Relaxed point defects in K2ZnGeSe4 (I-42m)

Each is one defect in a periodic cell, named by the atoms that it adds and removes. Nearby atoms may have rearranged, and its site needn't be the most stable one. Unless it was free, the lattice is the bulk crystal's, which may come from another functional.

Zn in place of one Se atom (Ge6K12Se23Zn7, charge +2), relaxed in r2SCAN:
48
Lattice="4.0184 4.0184 9.8049 -4.0184 -4.0184 9.8049 8.0369 -8.0369 0" pbc="T T T"
Se 5.364 -5.249 1.544
Se 2.795 -2.669 1.546
Ge 0.107 0.104 2.64
Zn 4.067 -3.973 3.28
Se 6.944 -6.614 4.348
Se 1.419 -1.101 4.349
Se 2.792 -5.242 5.034
Se 5.339 -2.707 5.017
Zn 0.729 0.726 5.773
K 4.203 -7.967 6.593
Ge 4.067 -3.977 6.569
K 0.075 -3.838 6.592
K 7.985 -3.844 6.599
K 4.188 -0.058 6.596
Se 5.36 -5.259 8.117
Se 2.787 -2.685 8.117
Se 1.339 -6.714 8.242
Se 6.8 -1.23 8.284
Se 1.106 1.083 8.267
Se -1.626 -1.637 8.826
Zn 2.751 2.748 9.311
Ge 0.056 -7.981 9.808
K 3.927 -7.714 9.873
K 0.333 -4.122 9.869
Zn 4.082 -3.962 9.856
K 7.794 -3.953 9.927
K 4.083 -0.248 9.929
Zn -3.221 -3.225 10.043
Ge -0.16 -0.168 10.009
Se 6.742 -6.761 11.499
Se 1.277 -1.305 11.505
Se 2.824 -5.219 11.621
Se 5.355 -2.689 11.616
Se 10.535 -5.532 11.67
K 4.048 -7.837 13.124
K 0.201 -3.996 13.124
Ge 4.092 -3.947 13.175
K 8.066 -3.906 13.153
Zn 0.03 0.024 13.206
K 4.129 0.028 13.15
Se 5.393 -5.244 14.686
Se 2.798 -2.643 14.687
Se 6.683 -9.382 15.017
Se 1.219 1.212 15.005
Zn 4.069 -3.97 16.381
Ge -0.041 -0.046 16.537
Se 6.732 -6.898 18.235
Se 1.141 -1.313 18.234

Zn in place of one Se atom (Ge6K12Se23Zn7, charge -2), relaxed in r2SCAN:
48
Lattice="4.0184 4.0184 9.8049 -4.0184 -4.0184 9.8049 8.0369 -8.0369 0" pbc="T T T"
Se 5.324 -5.271 1.628
Se 2.773 -2.714 1.646
Ge 0.055 -0.003 3.312
Zn 4.012 -4.04 3.372
Se 6.608 -6.795 4.907
Se 1.263 -1.48 4.94
Se 2.742 -5.306 5.091
Se 5.322 -2.734 5.096
K 8.257 -4.199 6.443
K 4.075 -8.153 6.527
K -0.117 -3.992 6.542
Zn -0.033 -0.052 6.47
K 3.867 0.198 6.475
Ge 4.027 -4.019 6.622
Se 5.359 -5.259 8.155
Se 2.789 -2.686 8.155
Se 1.311 1.301 8.16
Se 1.303 -6.733 8.302
Se -1.274 -1.275 8.266
Se 6.775 -1.249 8.335
Ge 0.045 0.045 9.725
K 4.058 -7.996 9.765
K 0.039 -3.969 9.783
Zn 4.135 -3.91 9.846
K 8.223 -3.948 9.775
K 4.086 0.189 9.794
Zn 4.191 -11.846 9.851
Ge 0.03 -8.001 9.868
Se 6.793 -6.653 11.196
Se 1.376 -1.247 11.199
Se 2.762 2.76 11.446
Se 2.801 -5.224 11.526
Zn 5.435 -10.604 11.621
Se 5.367 -2.676 11.63
Zn 7.995 -8.07 12.977
K 3.78 -7.896 13.091
K 0.124 -4.264 13.115
K 8.152 -4.197 13.067
Ge 4.058 -3.979 13.127
K 3.839 0.101 13.076
Se 6.379 -9.688 13.677
Se 5.307 -5.305 14.665
Se 2.732 -2.73 14.666
Se 1.107 1.097 14.779
Zn 4.022 -4.018 16.4
Ge -0.259 -0.264 16.447
Se 6.757 -6.589 18
Se 1.435 -1.263 18.028

Zn in place of one Se atom (Ge6K12Se23Zn7, charge +3, atomic moments summing to 0.7 μB), relaxed in r2SCAN:
48
Lattice="4.0184 4.0184 9.8049 -4.0184 -4.0184 9.8049 8.0369 -8.0369 0" pbc="T T T"
Se 5.358 -5.275 1.605
Se 2.79 -2.664 1.606
Ge 0.105 0.102 2.437
Zn 4.048 -4.002 3.324
Se 7.02 -6.774 4.313
Se 1.258 -1.017 4.324
Se 5.312 -2.712 5.037
Se 2.78 -5.268 5.066
Zn 0.934 0.934 5.785
K 4.144 -7.987 6.616
Ge 4.05 -3.989 6.599
K 0.064 -3.877 6.614
K 7.964 -3.782 6.63
K 4.263 -0.067 6.635
Se 5.355 -5.269 8.125
Se 2.783 -2.682 8.131
Se 1.329 -6.709 8.286
Se 6.821 -1.222 8.342
Se 1.112 1.1 8.26
Se -1.604 -1.607 8.752
Zn 2.754 2.749 9.276
Ge 0.069 -7.971 9.859
K 3.924 -7.709 9.887
K 0.337 -4.107 9.883
Zn 4.077 -3.971 9.873
K 7.783 -3.965 9.938
Zn -3.177 -3.187 9.887
K 4.088 -0.257 9.942
Ge -0.166 -0.17 9.998
Se 6.729 -6.762 11.478
Se 1.28 -1.31 11.478
Se 2.812 -5.222 11.637
Se 5.349 -2.703 11.633
Se 2.496 2.487 11.628
K 4.022 -7.834 13.144
K 0.198 -4.004 13.148
Zn 0.076 0.071 13.144
Ge 4.083 -3.96 13.19
K 8.022 -3.95 13.164
K 4.111 -0.021 13.161
Se 5.377 -5.259 14.71
Se 2.794 -2.657 14.711
Se 6.699 -9.364 14.978
Se 1.212 1.204 14.989
Zn 4.078 -3.969 16.406
Ge -0.04 -0.041 16.528
Se 6.723 -6.895 18.213
Se 1.145 -1.318 18.209

Zn in place of one Se atom (Ge6K12Se23Zn7, charge +1, atomic moments summing to 0.7 μB), relaxed in r2SCAN:
48
Lattice="4.0184 4.0184 9.8049 -4.0184 -4.0184 9.8049 8.0369 -8.0369 0" pbc="T T T"
Se 5.352 -5.264 1.57
Se 2.783 -2.685 1.571
Ge 0.09 0.088 2.583
Zn 4.052 -3.991 3.303
Se 6.954 -6.628 4.309
Se 1.409 -1.091 4.305
Se 5.331 -2.716 5.039
Se 2.778 -5.255 5.058
Zn 0.862 0.852 5.672
K 4.261 -8.003 6.632
Ge 4.056 -3.987 6.588
K 8.004 -3.873 6.612
K 0.041 -3.777 6.629
K 4.161 -0.041 6.611
Se 5.345 -5.262 8.139
Se 2.784 -2.697 8.142
Se 1.212 1.192 8.086
Se 1.333 -6.717 8.285
Se 6.79 -1.242 8.31
Se -1.711 -1.719 8.875
Zn 2.752 2.751 9.194
Ge 0.046 -7.995 9.836
K 3.946 -7.735 9.912
K 0.306 -4.098 9.905
Zn 4.076 -3.969 9.89
K 7.804 -4.025 9.935
K 4.016 -0.235 9.934
Zn -3.244 -3.248 10.002
Ge -0.149 -0.155 10.022
Se 6.689 -6.729 11.59
Se 10.525 -5.545 11.58
Se 5.354 -2.689 11.637
Se 1.309 -1.355 11.59
Se 2.817 -5.22 11.652
K 4.051 -7.831 13.149
K 0.207 -3.987 13.149
K 8.069 -3.969 13.167
Ge 4.093 -3.947 13.207
K 4.069 0.031 13.163
Zn 0.058 0.053 13.161
Se 5.386 -5.24 14.732
Se 2.802 -2.65 14.733
Se 6.74 -9.33 14.896
Se 1.251 1.246 14.985
Zn 4.069 -3.97 16.413
Ge -0.025 -0.03 16.493
Se 6.712 -6.885 18.167
Se 1.158 -1.328 18.167

Zn in place of one Se atom (Ge6K12Se23Zn7, charge -1, atomic moments summing to 0.6 μB), relaxed in r2SCAN:
48
Lattice="4.0184 4.0184 9.8049 -4.0184 -4.0184 9.8049 8.0369 -8.0369 0" pbc="T T T"
Se 5.332 -5.268 1.61
Se 2.776 -2.701 1.616
Zn 4.004 -4.037 3.345
Ge -0.028 -0.064 3.303
Se 6.634 -6.814 4.87
Se 1.234 -1.438 4.888
Se 2.737 -5.304 5.066
Se 5.315 -2.737 5.072
K 4.061 -8.144 6.537
K 8.225 -4.167 6.458
K -0.108 -3.997 6.546
Zn -0.032 -0.045 6.496
K 3.899 0.169 6.482
Ge 4.024 -4.02 6.595
Se 5.359 -5.261 8.122
Se 2.785 -2.682 8.12
Se 1.317 1.305 8.149
Se 1.309 -6.732 8.283
Se -1.279 -1.278 8.296
Se 6.781 -1.25 8.321
Ge 0.059 0.057 9.731
K 4.063 -7.917 9.779
K 0.121 -3.97 9.784
Zn 4.129 -3.913 9.823
K 8.178 -3.944 9.777
K 4.091 0.138 9.792
Zn 4.088 -11.968 9.903
Ge 0.038 -7.998 9.85
Se 6.81 -6.64 11.2
Se 1.388 -1.233 11.205
Se 2.808 -5.218 11.514
Se 2.706 2.703 11.49
Se 5.363 -2.68 11.605
Zn 5.411 -10.651 11.749
Zn 8.031 -8.036 12.955
K 3.785 -7.868 13.095
K 0.157 -4.254 13.112
K 8.091 -4.148 13.075
Ge 4.062 -3.976 13.116
K 3.886 0.044 13.081
Se 6.41 -9.652 13.682
Se 5.312 -5.303 14.651
Se 2.738 -2.727 14.655
Se 1.119 1.11 14.797
Zn 4.026 -4.019 16.389
Ge -0.223 -0.23 16.451
Se 6.817 -6.631 18.063
Se 1.4 -1.219 18.081

Zn in place of one K atom (Ge6K11Se24Zn7, charge +1), relaxed in r2SCAN:
48
Lattice="4.0184 4.0184 9.8049 -4.0184 -4.0184 9.8049 8.0369 -8.0369 0" pbc="T T T"
Ge 4.229 -4.097 0.174
Se 2.853 -2.778 1.59
Se 5.317 -5.475 1.725
Ge 0.015 -0.088 3.205
Zn 4.019 -4.114 3.354
Se 1.304 -1.381 4.747
Se 6.764 -6.837 4.753
Se 5.306 -2.752 5.034
Se 2.717 -5.339 5.1
K 8.045 -4.09 6.439
Zn -0.001 -0.115 6.447
K -0.004 -4.04 6.503
Ge 3.946 -3.948 6.542
K 4.008 -0.016 6.514
K 4.13 -8.173 6.73
Se 5.313 -5.151 8.136
Se 2.675 -2.631 8.085
Se -1.307 -1.443 8.115
Se 9.205 -6.809 8.205
Se 6.947 -1.195 8.321
Se 1.755 -6.908 8.593
Ge 7.847 -8.108 9.643
Zn 4.034 -6.395 9.82
K -0.069 -4.092 9.765
K 8.109 -4.061 9.811
Zn 4.028 -3.597 9.84
K 4.046 0.138 9.783
Se 6.338 -6.864 11.046
Se 1.142 -1.232 11.258
Se 2.763 -5.158 11.547
Se -2.721 -2.858 11.463
Se 2.719 2.666 11.481
Se 5.39 -2.647 11.593
K 3.972 -8.222 12.848
K 8.066 -4.1 13.135
K -0.025 -4.033 13.066
Ge 4.143 -3.976 13.135
Zn -0.063 -0.153 13.067
K 3.954 -0.012 13.054
Se 5.386 -5.385 14.583
Se 9.227 -6.84 14.702
Se 2.829 -2.776 14.701
Se -1.346 -1.374 14.752
Zn 4.149 -4.167 16.327
Ge -0.059 -0.072 16.294
Se 6.703 -6.839 17.824
Se 1.282 -1.343 17.8
Zn -0.023 -0.023 19.546

Zn in place of one Ge atom (Ge5K12Se24Zn7, charge -2), relaxed in r2SCAN:
48
Lattice="4.0184 4.0184 9.8049 -4.0184 -4.0184 9.8049 8.0369 -8.0369 0" pbc="T T T"
Ge 4.017 -4.018 0.022
Zn 0.001 -0.006 0.094
Se 5.301 -5.308 1.554
Se 2.733 -2.73 1.555
Zn 4.015 -4.019 3.292
Zn 0 -0.003 3.255
Se 6.688 -6.686 4.873
Se 1.349 -1.36 4.872
Se 2.738 -5.294 5.026
Se 5.297 -2.746 5.02
Zn -0.005 -0.011 6.387
K 4.11 -7.998 6.525
K 7.993 -4.109 6.527
K 0.04 -3.931 6.527
K 3.928 -0.045 6.524
Ge 4.02 -4.02 6.578
Se 6.764 -9.308 8.214
Se 5.29 -5.298 8.154
Se 2.746 -2.745 8.153
Se 1.271 1.263 8.205
Se 1.279 -6.766 8.273
Se 6.751 -1.279 8.286
K 4.059 -8.14 9.805
K 8.14 -4.065 9.803
K -0.101 -3.978 9.804
Ge 0.001 -0.001 9.757
K 3.974 0.1 9.804
Zn 4.01 -4.028 9.86
Se 6.748 -6.748 11.316
Se 1.286 -1.293 11.317
Se 10.716 -5.353 11.427
Se -2.684 -2.689 11.423
Se 2.721 -5.308 11.586
Se 5.306 -2.737 11.573
Zn -0.005 -0.003 13.038
K 4.039 -8.193 13.066
K -0.157 -3.997 13.067
Ge 4.018 -4.02 13.103
K 8.188 -4.04 13.066
K 3.991 0.148 13.064
Se 5.306 -5.313 14.636
Se 2.729 -2.726 14.635
Se 6.76 -9.308 14.786
Se 1.271 1.265 14.78
Ge -0.002 -0.001 16.341
Zn 4.011 -4.027 16.352
Se 6.743 -6.74 17.842
Se 1.292 -1.298 17.841

Zn in place of one Ge atom (Ge5K12Se24Zn7, charge -1, atomic moments summing to 0.7 μB), loosely relaxed in r2SCAN:
48
Lattice="4.0184 4.0184 9.8049 -4.0184 -4.0184 9.8049 8.0369 -8.0369 0" pbc="T T T"
Ge 4.018 -4.021 0.019
Se 5.308 -5.304 1.554
Se 2.726 -2.738 1.552
Zn 8.04 -8.019 3.294
Zn 4.017 -4.02 3.285
Se 6.764 -6.662 4.901
Se 1.262 -1.379 4.892
Se 2.764 -5.311 5.02
Se 5.27 -2.73 5.017
K 4.098 -8.005 6.532
K 0.033 -3.993 6.532
K 7.999 -4.049 6.534
Zn 0.001 -0.005 6.471
K 3.937 -0.038 6.531
Ge 4.017 -4.021 6.58
Se 5.305 -5.296 8.139
Se 2.726 -2.746 8.136
Se 1.28 -6.761 8.277
Se 9.309 -6.761 8.255
Se -1.272 -1.275 8.251
Se 6.751 -1.286 8.286
K 4.027 -8.075 9.803
K -0.08 -4.012 9.803
Zn 4.008 -4.028 9.849
K 8.114 -4.029 9.804
Ge -0.001 -0.001 9.795
K 4.006 0.027 9.802
Se 6.765 -6.734 11.341
Se 1.267 -1.306 11.341
Se 5.251 -10.747 11.397
Se 2.793 2.707 11.404
Se 2.719 -5.298 11.576
Se 5.307 -2.75 11.564
K 4.029 -8.112 13.067
K -0.147 -4.01 13.069
Ge 4.016 -4.021 13.104
K 8.176 -4.032 13.069
Zn -0.004 -0.004 13.06
K 4.002 0.062 13.066
Se 5.311 -5.306 14.636
Se 2.721 -2.737 14.637
Se 6.736 -9.321 14.773
Se 1.296 1.278 14.767
Ge 0 -0.003 16.292
Zn 4.012 -4.026 16.355
Se 6.757 -6.738 17.808
Se 1.282 -1.307 17.805
Zn 0.003 -0.007 19.571

Ge in place of one Se atom (Ge7K12Se23Zn6, charge -2), relaxed in r2SCAN:
48
Lattice="4.0184 4.0184 9.8049 -4.0184 -4.0184 9.8049 8.0369 -8.0369 0" pbc="T T T"
Se 5.318 -5.307 1.556
Se 2.72 -2.732 1.572
Ge 8.181 -7.885 3.149
Zn 4.01 -4.034 3.283
Se 6.692 -6.777 4.883
Se 1.255 -1.349 4.875
Se 2.725 -5.313 5.024
Se 5.289 -2.759 5.021
K 4.054 -8.08 6.539
K 8.016 -4.132 6.522
K -0.03 -3.982 6.54
Zn -0.041 -0.045 6.491
K 3.91 -0.032 6.517
Ge 4.007 -4.038 6.569
Se 5.292 -5.314 8.125
Se 2.732 -2.752 8.126
Se 1.267 1.254 8.233
Se 6.74 -9.326 8.285
Se 1.246 -6.786 8.27
Se 6.721 -1.307 8.263
K 3.994 -8.095 9.801
K -0.075 -4.046 9.803
Zn 4.035 -4.011 9.838
K 8.195 -4.03 9.803
Ge -0.001 -0.002 9.798
Ge 8.002 -0.029 9.833
K 4.006 0.132 9.805
Zn -3.83 -3.882 9.905
Se 6.779 -6.697 11.315
Se 1.331 -1.277 11.31
Ge 5.484 -10.578 11.485
Se 5.324 -2.728 11.55
Se 2.739 -5.296 11.551
Se 2.742 2.739 11.551
Zn -0.025 -0.032 13.022
K 3.999 -8.075 13.095
K -0.043 -4.046 13.088
Ge 4.031 -4.013 13.088
K 8.129 -4.045 13.078
K 3.984 0.079 13.078
Se 5.302 -5.314 14.633
Se 2.728 -2.734 14.623
Se -1.304 -1.311 14.708
Se 1.254 1.239 14.744
Zn 3.99 -4.042 16.347
Ge -0.038 -0.041 16.312
Se 6.691 -6.749 17.783
Se 1.286 -1.357 17.79

Ge in place of one Se atom (Ge7K12Se23Zn6, charge -1, atomic moments summing to 0.5 μB), relaxed in r2SCAN:
48
Lattice="4.0184 4.0184 9.8049 -4.0184 -4.0184 9.8049 8.0369 -8.0369 0" pbc="T T T"
Ge 4.018 -4.02 0.025
Se 5.317 -5.298 1.566
Se 2.743 -2.718 1.569
Ge 0.072 0.064 3.216
Zn 4.014 -4.026 3.293
Se 6.703 -6.777 4.839
Se 1.264 -1.344 4.839
Se 2.731 -5.305 5.017
Se 5.294 -2.753 5.025
K 4.05 -8.077 6.524
K 8.022 -4.108 6.537
K -0.03 -3.99 6.524
Zn -0.024 -0.03 6.498
K 3.931 -0.026 6.533
Ge 4.007 -4.034 6.569
Se 5.295 -5.31 8.119
Se 2.733 -2.744 8.12
Se 1.265 1.253 8.237
Se 6.737 -9.331 8.259
Se 1.271 -6.771 8.267
Se 6.746 -1.288 8.299
K 4.001 -8.039 9.779
K -0.013 -4.037 9.776
Zn 4.04 -4.002 9.84
K 8.159 -4.028 9.807
Zn -3.89 -3.932 9.845
Ge -0.012 -0.013 9.79
K 4.009 0.104 9.81
Se 6.758 -6.722 11.311
Se 1.303 -1.292 11.312
Ge 5.426 -10.634 11.476
Se 2.724 2.721 11.543
Se 2.741 -5.29 11.553
Se 5.319 -2.728 11.56
Zn -0.028 -0.027 13.027
K 4.008 -8.019 13.104
K 8.086 -4.064 13.07
K 0.014 -4.029 13.101
Ge 4.029 -4.01 13.097
K 3.974 0.043 13.068
Se 5.302 -5.311 14.638
Se 2.729 -2.732 14.635
Se 6.731 -9.338 14.731
Se 1.256 1.243 14.744
Ge -0.025 -0.034 16.31
Zn 3.995 -4.04 16.356
Se 6.715 -6.764 17.815
Se 1.283 -1.347 17.804

Ge in place of one K atom (Ge7K11Se24Zn6, charge +1), relaxed in r2SCAN:
48
Lattice="4.0184 4.0184 9.8049 -4.0184 -4.0184 9.8049 8.0369 -8.0369 0" pbc="T T T"
Se 5.425 -5.407 1.399
Se 2.788 -2.772 1.505
Ge 7.906 -8.015 3.242
Zn 3.808 -3.753 3.45
Se 1.281 -1.209 4.696
Se 6.695 -6.71 4.787
Se 2.757 -5.265 5.029
Se 5.299 -2.666 5.014
Zn 7.996 -8.027 6.509
K 0.058 -3.959 6.519
K 7.973 -4.047 6.455
K 3.975 0.023 6.535
Ge 4.049 -3.981 6.589
K 4.092 -7.969 6.73
Se 5.312 -5.267 8.109
Se 2.735 -2.699 8.092
Se 9.28 -6.782 8.239
Se -1.295 -1.314 8.238
Se 6.774 -1.28 8.247
Se 1.379 -6.804 8.269
Ge 3.53 -9.176 9.83
Ge 7.979 -8.042 9.793
K 7.918 -4.084 9.797
K 0.079 -4.026 9.776
Zn 4.011 -4.025 9.837
K 4.002 -0.091 9.799
Zn 3.948 3.728 9.766
Se 6.707 -6.749 11.323
Se 1.245 -1.278 11.339
Se 5.103 -10.722 11.38
Se 10.684 -5.353 11.535
Se 2.693 -5.215 11.566
Se 5.303 -2.708 11.55
K 4.027 -7.868 12.906
Zn 8.016 -7.971 13.037
Ge 4.003 -3.97 13.098
K 7.966 -4.019 13.132
K 0.029 -3.886 13.068
K 3.977 -0.02 13.061
Se 5.302 -5.285 14.614
Se 2.747 -2.674 14.666
Se 6.745 -9.265 14.801
Se 9.334 -6.715 14.797
Zn 4.048 -3.998 16.335
Ge 0.076 -0.017 16.288
Se 6.664 -6.87 17.897
Se 1.325 -1.308 17.858
Ge 4.072 -4.043 19.548

Ge in place of one Zn atom (Ge7K12Se24Zn5, charge +2), loosely relaxed in r2SCAN:
48
Lattice="4.0184 4.0184 9.8049 -4.0184 -4.0184 9.8049 8.0369 -8.0369 0" pbc="T T T"
Ge 0.001 -0.003 0.003
Se 5.314 -5.316 1.495
Se 2.728 -2.721 1.495
Zn 4.017 -4.023 3.237
Ge 0.004 -0.001 3.318
Se 6.752 -6.746 4.783
Se 1.29 -1.293 4.784
Se 2.741 -5.294 4.968
Se 5.298 -2.749 4.959
K 4.018 -7.989 6.536
K 0.052 -4.027 6.537
Ge 4.021 -4.019 6.507
K 7.986 -4.012 6.537
K 4.025 -0.055 6.536
Zn -0.001 -0.004 6.564
Se 5.305 -5.307 8.046
Se 2.736 -2.731 8.046
Se 1.281 -6.766 8.227
Se 6.753 -1.281 8.238
Se 6.754 -9.315 8.298
Se 1.283 1.272 8.292
K 4.02 -7.853 9.804
K 0.186 -4.021 9.802
Zn 4.02 -4.02 9.786
K 7.858 -4.023 9.803
K 4.015 -0.184 9.805
Ge 0.002 -0.001 9.848
Se 6.757 -6.751 11.397
Se 10.806 -5.263 11.411
Se -2.764 -2.775 11.402
Se 1.282 -1.289 11.398
Se 2.748 -5.288 11.537
Se 5.293 -2.752 11.531
K 3.955 -7.976 13.066
K 0.064 -4.086 13.069
Ge 4.021 -4.018 13.087
K 7.974 -3.953 13.068
K 4.088 -0.065 13.066
Zn -0.002 -0.004 13.09
Se 5.315 -5.321 14.62
Se 2.724 -2.721 14.621
Se 1.296 1.284 14.841
Se 6.742 -9.326 14.851
Zn 4.013 -4.028 16.324
Ge 0.003 0 16.3
Se 6.789 -6.783 18.013
Se 1.251 -1.257 18.012
Ge 4.019 -4.02 19.577

One K vacancy (Ge16K31Se64Zn16, charge -1), relaxed in r2SCAN:
127
Lattice="0 16.0737 0 -16.0737 0 0 -8.0369 8.0369 13.0732" pbc="T T T"
Zn -8.036 8.043 0.001
K -4.035 8.047 0
K -12.03 16.058 0.001
Zn -8.039 16.063 0.001
Zn -0.005 16.056 -0.001
Se -10.742 2.73 1.548
Se -2.802 2.704 1.523
Se -13.273 5.333 1.52
Se -5.332 5.307 1.546
Se -10.759 10.776 1.543
Se -2.751 10.778 1.545
Se -13.325 13.331 1.542
Se -5.318 13.333 1.544
Se -14.741 1.198 1.701
Se -6.757 1.273 1.727
Se -9.314 6.76 1.733
Se -1.332 6.839 1.705
Se -14.788 9.348 1.725
Se -6.761 9.335 1.733
Se -9.31 14.774 1.739
Se -1.286 14.76 1.733
K -16.075 4.018 2.679
Zn -12.034 4.045 3.248
Zn -4.046 3.989 3.248
K -8.035 4.014 3.268
K -12.065 8.043 3.261
Ge -8.042 8.048 3.277
Ge -16.105 8.075 3.25
K -4.038 8.051 3.272
Zn -4.044 12.042 3.279
K -16.071 12.054 3.272
Zn -12.04 12.06 3.277
K -8.036 12.051 3.332
Ge -16.043 16.039 3.251
K -12.039 16.063 3.274
Ge -8.026 16.061 3.278
K -4.012 16.073 3.26
Se -14.829 6.752 4.767
Se -6.755 6.761 4.815
Se -17.375 9.343 4.82
Se -9.323 9.324 4.827
Se -14.779 14.774 4.829
Se -6.744 14.78 4.824
Se -9.31 17.341 4.822
Se -17.326 17.367 4.759
Se -18.827 5.303 4.946
Se -10.757 5.316 4.995
Se -13.327 10.764 4.995
Se -5.329 10.786 5.023
Se -18.822 13.343 4.988
Se -10.747 13.32 5.015
Se -13.32 18.805 4.954
Se -5.318 18.792 5.001
K -16.076 4.021 6.332
Ge -12.052 4.009 6.508
K -8.038 4.02 6.534
Ge -4.02 4.03 6.507
Zn -16.083 8.036 6.516
K -12.066 8.029 6.527
K -4.026 8.04 6.536
Ge -20.087 12.061 6.548
K -16.076 12.058 6.53
Ge -12.058 12.05 6.548
K -20.073 16.073 6.527
Zn -16.085 16.087 6.516
K -12.037 16.063 6.537
Zn -8.035 8.036 6.554
Zn -8.026 16.057 6.557
K -8.038 12.057 6.734
Se -13.353 5.287 8.043
Se -18.795 18.822 8.042
Se -5.298 5.3 8.066
Se -18.794 10.762 8.069
Se -10.796 10.771 8.101
Se -13.353 13.348 8.067
Se -5.276 13.338 8.102
Se -10.775 18.809 8.067
Se -17.362 6.747 8.245
Se -9.34 6.732 8.247
Se -14.793 9.312 8.248
Se -14.786 17.363 8.239
Se -6.729 17.376 8.241
Se -6.791 9.326 8.301
Se -17.355 14.799 8.256
Se -9.279 14.78 8.309
K -16.071 20.089 9.731
K -20.105 8.037 9.803
Ge -16.078 8.026 9.789
K -12.076 8.031 9.793
Ge -8.068 8.002 9.816
Zn -20.066 12.031 9.816
K -16.07 12.052 9.8
Zn -12.083 12.077 9.815
K -20.074 16.085 9.794
Ge -16.065 16.085 9.79
K -12.046 16.077 9.802
Ge -8.001 16.112 9.815
Zn -20.077 20.087 9.783
Zn -12.073 20.092 9.783
K -8.034 20.09 9.796
K -8.034 12.053 10.383
Se -17.349 9.31 11.339
Se -14.797 14.799 11.341
Se -17.346 17.368 11.335
Se -9.321 17.386 11.334
Se -22.826 22.8 11.339
Se -14.8 22.814 11.336
Se -9.372 9.234 11.362
Se -22.775 14.876 11.363
Se -21.303 10.741 11.545
Se -13.37 10.766 11.524
Se -18.775 13.343 11.519
Se -10.842 13.368 11.538
Se -21.36 18.816 11.52
Se -13.351 18.81 11.522
Se -18.796 21.372 11.516
Se -10.789 21.367 11.516
Ge -20.056 12.056 13.069
K -16.075 12.056 13.07
Ge -12.088 12.056 13.069
K -20.066 16.084 13.064
Zn -8.037 16.089 13.068
Ge -20.077 20.093 13.066
K -16.076 20.093 13.069
Ge -12.069 20.093 13.068
K -8.04 20.094 13.068
K -12.076 24.093 13.065
